Relaxed structures from a DFT study of gaseous AlHF; name: fluorohydridoaluminium

They can include metastable forms and fragments. An ion may have rearranged or come apart. Learned potentials proposed many of the starting structures.

The neutral form of AlHF (1 Al, 1 F and 1 H atoms, doublet), relaxed in ωB97X-D3(BJ):
3
pbc="F F F"
Al -0.432 -0.223 -0.32
H -0.748 0.653 0.986
F 1.18 -0.43 -0.667

The cation of AlHF (1 Al, 1 F and 1 H atoms, charge +1, singlet), relaxed in ωB97X-D3(BJ):
3
pbc="F F F"
Al -0.012 0.007 0.013
H -1.014 0.656 0.987
F 1.027 -0.664 -0.999

The anion of AlHF (1 Al, 1 F and 1 H atoms, charge -1, singlet), relaxed in ωB97X-D3(BJ):
3
pbc="F F F"
Al -0.528 -0.258 -0.479
H -0.682 0.613 0.993
F 1.21 -0.355 -0.514
